Relaxed point defects in SrHfSe3 (Pnma)

Each is one defect in a periodic cell, named by the atoms that it adds and removes. Nearby atoms may have rearranged, and its site needn't be the most stable one. Unless it was free, the lattice is the bulk crystal's, which may come from another functional.

Hf in place of one Se atom (Hf13Se35Sr12, charge +1, atomic moments summing to 0.7 μB), loosely relaxed in r2SCAN:
60
Lattice="9.0265 3.9572 0 0 11.8716 0 0 -3.9572 14.5276" pbc="T T T"
Se 7.571 6.925 0.259
Se 7.638 10.872 0.28
Se 7.615 14.903 0.271
Hf 2.625 10.777 0.717
Hf 3.049 2.994 0.785
Hf 2.972 6.903 0.767
Se 4.69 4.928 1.539
Hf 5.375 11.283 1.531
Se 4.532 8.822 1.564
Sr 8.523 4.97 2.622
Sr 8.675 8.859 2.583
Sr 8.672 12.898 2.609
Se 2.043 2.913 3.146
Se 1.942 6.896 3.145
Se 1.992 10.945 3.186
Se 6.328 10.987 4.025
Se 6.424 2.944 4.084
Se 6.437 6.988 4.095
Sr 4.026 4.966 4.661
Sr 3.906 8.893 4.73
Sr 3.886 1.057 4.82
Se 0.166 1.015 5.715
Se 0.145 4.988 5.699
Se 0.155 8.919 5.714
Hf 7.489 3.007 6.407
Hf 7.488 6.955 6.418
Hf 7.538 10.915 6.507
Se 3.034 3.003 7.128
Se 3.045 6.943 7.121
Se 3.025 10.9 7.126
Se 5.976 1.004 7.403
Se 5.978 4.976 7.412
Se 5.972 8.946 7.392
Hf 1.482 1.011 8.115
Hf 1.539 4.961 8.09
Hf 1.531 8.932 8.106
Se 8.847 2.981 8.803
Se 8.846 6.963 8.796
Se 8.837 10.905 8.802
Sr 5.053 2.988 9.851
Sr 5.054 6.943 9.879
Sr 5.047 10.891 9.85
Se 2.599 0.993 10.412
Se 2.593 4.991 10.424
Se 2.594 8.897 10.431
Se 7.121 8.884 11.336
Se 7.121 1.003 11.388
Se 7.076 4.966 11.416
Sr 0.506 -0.988 11.943
Sr 0.529 2.935 11.863
Sr 0.477 6.923 11.933
Se 4.378 -0.916 12.977
Se 4.387 2.953 12.98
Se 4.482 7.017 13.32
Hf 6.084 1.019 13.733
Hf 6.107 9.147 13.683
Hf 6.061 4.869 13.767
Se 1.364 4.776 14.231
Se 1.492 -2.908 14.299
Se 1.471 0.906 14.33

Hf in place of one Se atom (Hf13Se35Sr12, charge +5, atomic moments summing to 0.6 μB), relaxed in r2SCAN:
60
Lattice="9.0265 3.9572 0 0 11.8716 0 0 -3.9572 14.5276" pbc="T T T"
Se 7.534 6.886 0.139
Se 7.436 14.808 0.245
Hf 2.788 10.816 0.342
Se 7.315 11.003 0.458
Hf 2.773 3.233 0.736
Hf 2.896 6.852 0.811
Se 4.588 4.948 1.518
Se 4.706 8.685 1.472
Hf 5.269 11 2.116
Sr 8.283 5.029 2.627
Sr 8.652 8.877 2.692
Sr 8.71 12.993 2.668
Se 2.769 11.183 2.942
Se 1.997 2.899 3.102
Se 1.954 7.019 3.158
Se 6.402 2.877 4.036
Se 6.415 7.007 4.093
Se 6.49 10.924 4.226
Sr 3.999 4.973 4.71
Sr 3.955 8.857 4.948
Sr 3.981 1.141 5.094
Se 0.228 0.98 5.646
Se 0.214 4.987 5.723
Se 0.227 8.926 5.711
Hf 7.531 2.994 6.389
Hf 7.547 6.927 6.402
Hf 7.679 10.901 6.686
Se 3.05 3.023 7.195
Se 3.045 6.935 7.164
Se 3.049 10.91 7.159
Se 6.06 1.003 7.431
Se 6.018 4.958 7.352
Se 6.049 8.939 7.407
Hf 1.467 1.006 8.127
Hf 1.553 4.947 8.12
Hf 1.557 8.962 8.136
Se 8.831 2.987 8.784
Se 8.833 6.944 8.785
Se 8.883 10.919 8.906
Sr 5.02 6.931 9.71
Sr 5.03 2.987 9.796
Sr 4.982 10.89 9.801
Se 2.602 0.972 10.417
Se 2.599 5.008 10.439
Se 2.582 8.905 10.451
Se 7.139 8.878 11.348
Se 7.029 0.97 11.362
Se 7.16 5.014 11.372
Sr 0.683 2.979 11.74
Sr 0.474 -1.004 11.828
Sr 0.456 6.958 11.897
Se 4.4 6.922 12.897
Se 4.298 2.972 12.969
Se 4.27 -1.057 13.076
Hf 6.05 8.975 13.547
Hf 6.052 4.811 13.588
Hf 6.017 0.974 13.674
Se 1.25 1.073 14.338
Se 1.329 4.852 14.335
Se 1.456 -2.933 14.379

Hf in place of one Se atom (Hf13Se35Sr12, charge -1, atomic moments summing to 0.7 μB), relaxed in r2SCAN:
60
Lattice="9.0265 3.9572 0 0 11.8716 0 0 -3.9572 14.5276" pbc="T T T"
Se 7.492 6.928 0.186
Se 7.522 10.867 0.178
Se 7.54 14.832 0.157
Hf 3.079 3.064 0.62
Hf 3.093 6.817 0.594
Hf 2.967 10.882 0.739
Se 4.623 8.88 1.549
Se 4.63 12.871 1.534
Se 4.712 4.936 1.642
Sr 8.53 4.956 2.427
Sr 8.569 12.852 2.489
Sr 8.496 8.89 2.585
Se 1.917 2.983 3.018
Se 1.918 6.887 3
Se 1.908 10.894 3.108
Se 6.467 2.982 4.101
Se 6.443 6.903 4.126
Se 6.435 10.878 4.095
Sr 3.962 1.007 4.588
Sr 3.878 4.942 4.627
Sr 3.91 8.88 4.6
Se 0.214 0.999 5.708
Se 0.201 4.929 5.706
Se 0.209 8.911 5.688
Hf 7.53 2.966 6.399
Hf 7.506 6.942 6.435
Hf 7.566 10.882 6.375
Se 3.07 2.948 7.141
Se 3.051 6.929 7.113
Se 3.073 10.907 7.143
Se 6.023 0.994 7.356
Se 5.999 4.957 7.382
Se 6.007 8.892 7.389
Hf 1.5 0.998 7.998
Hf 1.531 4.949 8.102
Hf 1.529 8.908 8.093
Se 8.895 3.003 8.825
Se 8.91 6.896 8.834
Se 8.863 10.887 8.798
Sr 5.222 2.995 9.716
Sr 5.2 10.854 9.702
Sr 4.985 6.931 9.899
Se 2.576 4.893 10.408
Se 2.567 8.981 10.406
Se 7.07 8.925 11.349
Se 6.986 0.933 11.363
Se 7.042 4.983 11.369
Sr 0.153 -1.086 12.005
Sr 0.222 3.04 12.005
Sr 0.487 6.923 11.965
Hf 3.176 0.966 12.294
Se 4.363 -1.193 12.827
Se 4.357 3.143 12.782
Se 4.37 6.94 12.998
Hf 5.762 0.984 13.747
Hf 5.98 4.884 13.79
Hf 6.052 8.939 13.786
Se 1.353 0.979 14.207
Se 1.462 -2.959 14.291
Se 1.473 4.932 14.292

Hf in place of one Sr atom (Hf13Se36Sr11, charge +2), loosely relaxed in r2SCAN:
60
Lattice="9.0265 3.9572 0 0 11.8716 0 0 -3.9572 14.5276" pbc="T T T"
Se 7.544 6.92 0.227
Se 7.471 11.061 0.377
Se 7.489 14.666 0.37
Hf 2.839 3.102 0.753
Hf 2.844 10.736 0.794
Hf 2.97 6.959 0.883
Se 4.616 4.926 1.53
Se 4.655 8.912 1.545
Se 4.502 12.867 1.529
Hf 6.852 12.871 2.333
Sr 8.594 4.864 2.596
Sr 8.561 9.008 2.616
Se 1.896 2.994 3.113
Se 1.946 10.817 3.144
Se 1.977 6.95 3.177
Se 6.434 2.881 4.064
Se 6.47 6.922 4.063
Se 6.432 10.984 4.066
Sr 3.973 4.969 4.648
Sr 3.962 8.891 4.658
Sr 3.72 0.976 4.76
Se 0.196 0.964 5.707
Se 0.183 4.971 5.696
Se 0.208 8.906 5.699
Hf 7.505 6.93 6.386
Hf 7.614 2.928 6.536
Hf 7.613 10.923 6.529
Se 3.064 2.968 7.103
Se 3.079 6.928 7.098
Se 3.068 10.883 7.123
Se 6.008 0.99 7.404
Se 6.012 4.917 7.353
Se 6.015 8.936 7.36
Hf 1.535 1.008 8.1
Hf 1.555 4.934 8.058
Hf 1.577 8.894 8.056
Se 8.866 2.965 8.834
Se 8.876 6.934 8.78
Se 8.884 10.881 8.818
Sr 5.052 6.921 9.784
Sr 5.03 10.887 9.811
Sr 5.104 2.967 9.853
Se 2.628 0.983 10.411
Se 2.655 4.944 10.376
Se 2.62 8.915 10.405
Se 7.16 8.912 11.345
Se 7.154 0.924 11.462
Se 7.154 5 11.456
Sr 0.641 2.974 11.839
Sr 0.5 -1.005 11.947
Sr 0.664 6.924 11.894
Se 4.341 -0.97 13.002
Se 4.396 2.96 12.99
Se 4.358 6.907 12.994
Hf 5.989 8.898 13.538
Hf 6.027 4.903 13.74
Hf 6.034 1.026 13.75
Se 1.39 1.062 14.33
Se 1.463 4.895 14.258
Se 1.446 -2.994 14.366

Hf in place of one Sr atom (Hf13Se36Sr11, charge +1, atomic moments summing to 0.6 μB), loosely relaxed in r2SCAN:
60
Lattice="9.0265 3.9572 0 0 11.8716 0 0 -3.9572 14.5276" pbc="T T T"
Se 7.551 6.917 0.243
Se 7.468 11.039 0.377
Se 7.48 14.694 0.366
Hf 2.849 3.122 0.734
Hf 2.858 10.716 0.775
Hf 2.969 6.95 0.861
Se 4.633 4.933 1.547
Se 4.499 12.864 1.533
Se 4.666 8.899 1.55
Hf 6.874 12.871 2.294
Sr 8.592 4.86 2.567
Sr 8.547 9.008 2.592
Se 1.886 3 3.107
Se 1.937 10.813 3.136
Se 1.964 6.946 3.167
Se 6.433 2.877 4.068
Se 6.466 6.922 4.083
Se 6.425 10.988 4.074
Sr 3.965 4.966 4.628
Sr 3.953 8.89 4.637
Sr 3.707 0.975 4.724
Se 0.187 0.965 5.702
Se 0.176 4.971 5.69
Se 0.201 8.903 5.701
Hf 7.505 6.933 6.398
Hf 7.604 2.928 6.53
Hf 7.602 10.923 6.526
Se 3.069 2.968 7.085
Se 3.082 6.926 7.094
Se 3.073 10.886 7.113
Se 6.012 0.991 7.423
Se 6.015 4.92 7.368
Se 6.013 8.934 7.377
Hf 1.556 4.929 8.046
Hf 1.578 8.897 8.049
Hf 1.54 1.009 8.086
Se 8.876 2.971 8.833
Se 8.879 6.932 8.786
Se 8.897 10.88 8.817
Sr 5.069 6.925 9.817
Sr 5.047 10.886 9.842
Sr 5.119 2.967 9.879
Se 2.631 0.985 10.394
Se 2.658 4.947 10.357
Se 2.622 8.913 10.394
Se 7.168 8.912 11.38
Se 7.16 0.932 11.467
Se 7.162 4.991 11.454
Sr 0.643 2.975 11.857
Sr 0.667 6.925 11.92
Sr 0.503 -1.002 11.979
Se 4.32 -0.971 12.986
Se 4.381 2.964 12.978
Se 4.345 6.908 12.986
Hf 5.979 8.899 13.589
Hf 6.028 1.038 13.77
Hf 6.03 4.893 13.757
Se 1.38 1.071 14.322
Se 1.45 4.896 14.251
Se 1.456 -2.999 14.371
